Relaxed structures: Im-3m Cr(111) on P-3m1 MgO2H2(0001)

4 cells of Cr(111) on 7 of MgO2H2(0001), with [01-1] along [5-4-10]; the film is strained by −1.1% and −1.1% in the plane and +1.2% along its normal. The learned potential PET-MAD placed the film on the substrate, for up to three pairs of terminations. DFT then relaxed up to 6 Å on each side of the interface, with the rest of the substrate held and the rest of the film rigid, and the same atoms of each slab alone.

The interface (Cr56H56Mg28O56), relaxed in r2SCAN+rVV10:
196
Lattice="-1.5599 8.1053 0 -6.2395 -5.4035 0 0 0 43.2" pbc="T T F"
H -6.228 -1.811 6.624
H -3.109 -1.811 6.624
H -4.668 0.891 6.624
H -1.549 0.891 6.624
H -6.228 3.593 6.624
H -3.109 3.593 6.624
H -1.549 6.295 6.624
O -6.234 -1.805 7.579
O -3.115 -1.805 7.579
O -4.675 0.896 7.579
O -1.555 0.896 7.579
O -6.234 3.598 7.579
O -3.115 3.598 7.579
O -1.555 6.3 7.579
Mg -4.675 -2.706 8.603
Mg -6.235 -0.004 8.603
Mg -3.115 -0.004 8.603
Mg -7.795 2.698 8.603
Mg -4.675 2.698 8.603
Mg -1.555 2.698 8.603
Mg -3.115 5.399 8.603
O -6.233 -3.607 9.649
O -4.673 -0.906 9.649
O -1.553 -0.906 9.649
O -6.233 1.796 9.649
O -3.113 1.796 9.649
O -4.673 4.498 9.649
O -1.553 4.498 9.649
H -6.237 -3.605 10.608
H -4.678 -0.904 10.608
H -1.558 -0.904 10.608
H -6.237 1.798 10.608
H -3.118 1.798 10.608
H -4.678 4.5 10.608
H -1.558 4.5 10.608
H -6.239 -1.801 11.229
H -3.12 -1.801 11.229
H -4.68 0.901 11.229
H -1.56 0.901 11.229
H -6.239 3.602 11.229
H -3.12 3.602 11.229
H -1.56 6.304 11.229
O -6.239 -1.801 12.194
O -3.12 -1.801 12.194
O -4.68 0.901 12.194
O -1.56 0.901 12.194
O -6.239 3.602 12.194
O -3.12 3.602 12.194
O -1.56 6.304 12.194
Mg -4.68 -2.702 13.231
Mg -6.239 0 13.231
Mg -3.12 0 13.231
Mg 0 0 13.231
Mg -4.68 2.702 13.231
Mg -1.56 2.702 13.231
Mg -3.12 5.404 13.231
O -6.239 -3.602 14.269
O -4.68 -0.901 14.269
O -1.56 -0.901 14.269
O -6.239 1.801 14.269
O -3.12 1.801 14.269
O -4.68 4.503 14.269
O -1.56 4.503 14.269
H -6.239 -3.602 15.234
H -4.68 -0.901 15.234
H -1.56 -0.901 15.234
H -6.239 1.801 15.234
H -3.12 1.801 15.234
H -4.68 4.503 15.234
H -1.56 4.503 15.234
H -6.239 -1.801 15.803
H -3.12 -1.801 15.803
H -4.68 0.901 15.803
H -1.56 0.901 15.803
H -6.239 3.602 15.803
H -3.12 3.602 15.803
H -1.56 6.304 15.803
O -6.239 -1.801 16.767
O -3.12 -1.801 16.767
O -4.68 0.901 16.767
O -1.56 0.901 16.767
O -6.239 3.602 16.767
O -3.12 3.602 16.767
O -1.56 6.304 16.767
Mg -4.68 -2.702 17.805
Mg -6.239 0 17.805
Mg -3.12 0 17.805
Mg 0 0 17.805
Mg -4.68 2.702 17.805
Mg -1.56 2.702 17.805
Mg -3.12 5.404 17.805
O -6.239 -3.602 18.843
O -4.68 -0.901 18.843
O -1.56 -0.901 18.843
O -6.239 1.801 18.843
O -3.12 1.801 18.843
O -4.68 4.503 18.843
O -1.56 4.503 18.843
H -6.239 -3.696 19.8
H -1.615 -0.937 19.802
H -4.753 -0.835 19.799
H -3.131 1.787 19.804
H -6.268 1.883 19.8
H -4.575 4.543 19.798
H -1.492 4.471 19.801
H -1.553 6.283 20.325
H -1.597 0.899 20.387
H -4.701 0.959 20.398
H -3.065 3.569 20.393
H -6.169 -1.957 20.492
H -3.289 -1.784 20.491
H -6.128 3.752 20.487
O -1.561 0.906 21.348
O -1.551 6.3 21.287
O -6.223 -1.822 21.443
O -3.144 -1.802 21.442
O -4.679 0.908 21.358
O -6.231 3.631 21.435
O -3.113 3.607 21.353
Mg -6.243 0.044 22.339
Mg -0.032 -0.022 22.321
Mg -3.079 5.39 22.337
Mg -3.126 0.047 22.449
Mg -4.636 2.697 22.449
Mg -1.593 2.674 22.448
Mg -4.678 -2.703 22.57
O -1.576 -0.987 23.402
O -6.299 1.91 23.438
O -4.801 -0.859 23.541
O -3.118 1.806 23.496
O -1.436 4.501 23.454
O -4.588 4.576 23.54
O -6.224 -3.725 23.563
H -1.249 -0.66 24.281
H -6.125 1.448 24.307
H -1.975 4.56 24.301
H -4.312 -0.722 24.384
H -0.41 2.022 24.388
H -4.585 4.052 24.381
Cr -6.27 -0.895 25.349
Cr -7.028 3.182 25.344
Cr -3.124 1.832 25.381
Cr -3.885 5.825 25.392
H -3.014 -0.331 25.53
Cr -4.697 -2.703 26.458
Cr -1.552 0.034 26.453
Cr -5.449 1.347 26.456
Cr -2.376 4.018 26.455
Cr -3.929 -0.438 27.135
Cr -0.796 2.256 27.141
Cr -4.69 3.591 27.142
Cr -1.57 6.302 27.122
Cr -6.26 -0.899 28.066
Cr -3.131 1.798 28.093
Cr -7.035 3.149 28.055
Cr -3.91 5.858 28.065
Cr -4.695 -2.701 28.907
Cr -1.57 0.001 28.91
Cr -5.475 1.345 28.918
Cr -2.357 4.052 28.918
Cr -3.916 -0.454 29.758
Cr -0.792 2.251 29.758
Cr -4.699 3.601 29.755
Cr -1.575 6.302 29.755
Cr -6.255 -0.903 30.622
Cr -3.134 1.799 30.625
Cr -7.033 3.151 30.618
Cr -3.916 5.854 30.621
Cr -4.694 -2.702 31.466
Cr -1.574 0 31.466
Cr -5.474 1.351 31.466
Cr -2.354 4.053 31.466
Cr -3.914 -0.45 32.328
Cr -0.794 2.251 32.328
Cr -4.694 3.602 32.328
Cr -1.574 6.304 32.328
Cr -6.254 -0.901 33.19
Cr -3.134 1.801 33.19
Cr -7.034 3.152 33.19
Cr -3.914 5.854 33.19
Cr -4.694 -2.702 34.052
Cr -1.574 0 34.052
Cr -5.474 1.351 34.052
Cr -2.354 4.053 34.052
Cr -3.914 -0.45 34.914
Cr -0.794 2.251 34.914
Cr -4.694 3.602 34.914
Cr -1.574 6.304 34.914
Cr -6.254 -0.901 35.776
Cr -3.134 1.801 35.776
Cr -7.034 3.152 35.776
Cr -3.914 5.854 35.776
Cr -4.694 -2.702 36.639
Cr -1.574 0 36.639
Cr -5.474 1.351 36.639
Cr -2.354 4.053 36.639

The strained slab of Im-3m Cr(111) alone (Cr56), relaxed in r2SCAN+rVV10:
56
Lattice="-1.5599 8.1053 0 -6.2395 -5.4035 0 0 0 25.6" pbc="T T F"
Cr -6.24 -0.886 7.234
Cr -3.12 1.816 7.234
Cr -7.02 3.167 7.234
Cr -3.9 5.869 7.234
Cr -4.682 -2.692 8.169
Cr -1.562 0.009 8.169
Cr -5.462 1.36 8.169
Cr -2.342 4.062 8.169
Cr -3.9 -0.435 8.877
Cr -0.78 2.267 8.877
Cr -4.68 3.617 8.877
Cr -1.56 6.319 8.877
Cr -6.241 -0.889 9.821
Cr -3.122 1.813 9.821
Cr -7.021 3.163 9.821
Cr -3.902 5.865 9.821
Cr -4.682 -2.691 10.667
Cr -1.562 0.01 10.667
Cr -5.462 1.361 10.667
Cr -2.342 4.063 10.667
Cr -3.902 -0.441 11.515
Cr -0.783 2.26 11.515
Cr -4.682 3.611 11.515
Cr -1.563 6.313 11.515
Cr -6.242 -0.892 12.383
Cr -3.123 1.81 12.383
Cr -7.022 3.161 12.383
Cr -3.902 5.863 12.383
Cr -4.682 -2.692 13.231
Cr -1.562 0.01 13.231
Cr -5.462 1.361 13.231
Cr -2.342 4.063 13.231
Cr -3.902 -0.44 14.093
Cr -0.782 2.261 14.093
Cr -4.682 3.612 14.093
Cr -1.562 6.314 14.093
Cr -6.242 -0.891 14.955
Cr -3.122 1.811 14.955
Cr -7.022 3.162 14.955
Cr -3.902 5.864 14.955
Cr -4.682 -2.692 15.818
Cr -1.562 0.01 15.818
Cr -5.462 1.361 15.818
Cr -2.342 4.063 15.818
Cr -3.902 -0.44 16.68
Cr -0.782 2.261 16.68
Cr -4.682 3.612 16.68
Cr -1.562 6.314 16.68
Cr -6.242 -0.891 17.542
Cr -3.122 1.811 17.542
Cr -7.022 3.162 17.542
Cr -3.902 5.864 17.542
Cr -4.682 -2.692 18.404
Cr -1.562 0.01 18.404
Cr -5.462 1.361 18.404
Cr -2.342 4.063 18.404
